Relaxed crystal structures

Zr8C2N (C2/m), relaxed in r2SCAN:
{"group": "C2/m", "cell": {"a": 10.455, "b": 7.733, "c": 4.97, "beta": 90.68}, "sites": [["Zr", "4i", 0.1754, 0, 0.7432], ["Zr", "4i", 0.3925, 0, 0.2481], ["Zr", "8j", 0.1024, 0.2083, 0.2399], ["C", "4i", 0.3885, 0, 0.7454], ["N", "2a", 0, 0, 0]]}

Zr2CBi2 (P-3m1), relaxed in r2SCAN:
{"group": "P-3m1", "cell": {"a": 3.414, "c": 11.515}, "sites": [["C", "1a", 0, 0, 0], ["Zr", "2d", "1/3", "2/3", 0.1072], ["Bi", "2d", "2/3", "1/3", 0.3268]]}

Zr2Pb2C (P-3m1), relaxed in r2SCAN:
{"group": "P-3m1", "cell": {"a": 3.369, "c": 11.534}, "sites": [["C", "1a", 0, 0, 0], ["Zr", "2d", "1/3", "2/3", 0.1078], ["Pb", "2d", "2/3", "1/3", 0.3431]]}

Zr4Tl2C3 (P-3m1), relaxed in r2SCAN:
{"group": "P-3m1", "cell": {"a": 3.382, "c": 15.56}, "sites": [["C", "1a", 0, 0, 0], ["Zr", "2d", "1/3", "2/3", 0.0831], ["C", "2d", "2/3", "1/3", 0.1791], ["Zr", "2c", 0, 0, 0.2497], ["Tl", "2d", "1/3", "2/3", 0.4145]]}

Zr4Tl2C3 (R-3m), relaxed in r2SCAN:
{"group": "R-3m", "cell": {"a": 3.387, "c": 45.77}, "sites": [["C", "3a", 0, 0, 0], ["Zr", "6c", 0, 0, 0.3051], ["C", "6c", 0, 0, 0.3939], ["Zr", "6c", 0, 0, 0.0849], ["Tl", "6c", 0, 0, 0.194]]}

Zr2InCSb (P3m1), relaxed in r2SCAN:
{"group": "P3m1", "cell": {"a": 3.332, "c": 11.448}, "sites": [["C", "1a", 0, 0, 0], ["Zr", "1b", "1/3", "2/3", 0.1112], ["In", "1c", "2/3", "1/3", 0.3278], ["Sb", "1b", "1/3", "2/3", 0.6757], ["Zr", "1c", "2/3", "1/3", 0.8908]]}

Zr2InCSb (R3m), relaxed in r2SCAN:
{"group": "R3m", "cell": {"a": 3.39, "c": 30.2}, "sites": [["C", "3a", 0, 0, 0], ["Zr", "3a", 0, 0, 0.7078], ["In", "3a", 0, 0, 0.4532], ["Zr", "3a", 0, 0, 0.2916], ["Sb", "3a", 0, 0, 0.5485]]}

Zr2InCBi (R3m), relaxed in r2SCAN:
{"group": "R3m", "cell": {"a": 3.399, "c": 31.194}, "sites": [["C", "3a", 0, 0, 0], ["Zr", "3a", 0, 0, 0.7069], ["In", "3a", 0, 0, 0.4497], ["Zr", "3a", 0, 0, 0.2934], ["Bi", "3a", 0, 0, 0.5476]]}

Zr3TlC2Sb (P3m1), relaxed in r2SCAN:
{"group": "P3m1", "cell": {"a": 3.403, "c": 12.741}, "sites": [["Zr", "1a", 0, 0, 0], ["C", "1b", "1/3", "2/3", 0.111], ["Zr", "1c", "2/3", "1/3", 0.1995], ["Tl", "1a", 0, 0, 0.3881], ["Sb", "1a", 0, 0, 0.6175], ["Zr", "1b", "1/3", "2/3", 0.7993], ["C", "1c", "2/3", "1/3", 0.8904]]}

Zr3GaC2Bi (P3m1), relaxed in r2SCAN:
{"group": "P3m1", "cell": {"a": 3.388, "c": 12.5}, "sites": [["Zr", "1a", 0, 0, 0], ["C", "1b", "1/3", "2/3", 0.1118], ["Zr", "1c", "2/3", "1/3", 0.2054], ["Ga", "1a", 0, 0, 0.3758], ["Bi", "1a", 0, 0, 0.5994], ["Zr", "1b", "1/3", "2/3", 0.795], ["C", "1c", "2/3", "1/3", 0.8875]]}

Zr3InC2Bi (P3m1), relaxed in r2SCAN:
{"group": "P3m1", "cell": {"a": 3.404, "c": 12.931}, "sites": [["Zr", "1a", 0, 0, 0], ["C", "1b", "1/3", "2/3", 0.1083], ["Zr", "1c", "2/3", "1/3", 0.1975], ["In", "1a", 0, 0, 0.3809], ["Bi", "1a", 0, 0, 0.6132], ["Zr", "1b", "1/3", "2/3", 0.8028], ["C", "1c", "2/3", "1/3", 0.8913]]}

Zr4TlC3Sb (R3m), relaxed in r2SCAN:
{"group": "R3m", "cell": {"a": 3.388, "c": 46.346}, "sites": [["C", "3a", 0, 0, 0], ["Zr", "3a", 0, 0, 0.3614], ["C", "3a", 0, 0, 0.7266], ["Zr", "3a", 0, 0, 0.084], ["Tl", "3a", 0, 0, 0.4692], ["Sb", "3a", 0, 0, 0.5323], ["Zr", "3a", 0, 0, 0.9156], ["C", "3a", 0, 0, 0.2738], ["Zr", "3a", 0, 0, 0.6387]]}

Zr3CdC2Te (P3m1), relaxed in r2SCAN:
{"group": "P3m1", "cell": {"a": 3.434, "c": 12.534}, "sites": [["Zr", "1a", 0, 0, 0], ["C", "1b", "1/3", "2/3", 0.1123], ["Zr", "1c", "2/3", "1/3", 0.2022], ["Cd", "1a", 0, 0, 0.3934], ["Te", "1a", 0, 0, 0.6247], ["Zr", "1b", "1/3", "2/3", 0.7962], ["C", "1c", "2/3", "1/3", 0.8887]]}

Zr5TlC4Sb (R3m), relaxed in r2SCAN:
{"group": "R3m", "cell": {"a": 3.379, "c": 54.454}, "sites": [["Zr", "3a", 0, 0, 0], ["C", "3a", 0, 0, 0.6915], ["Zr", "3a", 0, 0, 0.3816], ["C", "3a", 0, 0, 0.0757], ["Zr", "3a", 0, 0, 0.7629], ["Tl", "3a", 0, 0, 0.4738], ["Sb", "3a", 0, 0, 0.5274], ["Zr", "3a", 0, 0, 0.2362], ["C", "3a", 0, 0, 0.9243], ["Zr", "3a", 0, 0, 0.6181], ["C", "3a", 0, 0, 0.3081]]}

Zr5TlC4Sb (P-6m2), relaxed in r2SCAN:
{"group": "P-6m2", "cell": {"a": 3.364, "c": 37.79}, "sites": [["Tl", "1a", 0, 0, 0], ["Zr", "2h", "1/3", "2/3", 0.0665], ["C", "2i", "2/3", "1/3", 0.0964], ["Zr", "2g", 0, 0, 0.136], ["C", "2h", "1/3", "2/3", 0.1698], ["Zr", "2i", "2/3", "1/3", 0.2059], ["C", "2g", 0, 0, 0.2421], ["Zr", "2h", "1/3", "2/3", 0.2759], ["C", "2i", "2/3", "1/3", 0.315], ["Zr", "2g", 0, 0, 0.3459], ["Sb", "2h", "1/3", "2/3", 0.4091], ["Tl", "1d", "1/3", "2/3", 0.5]]}
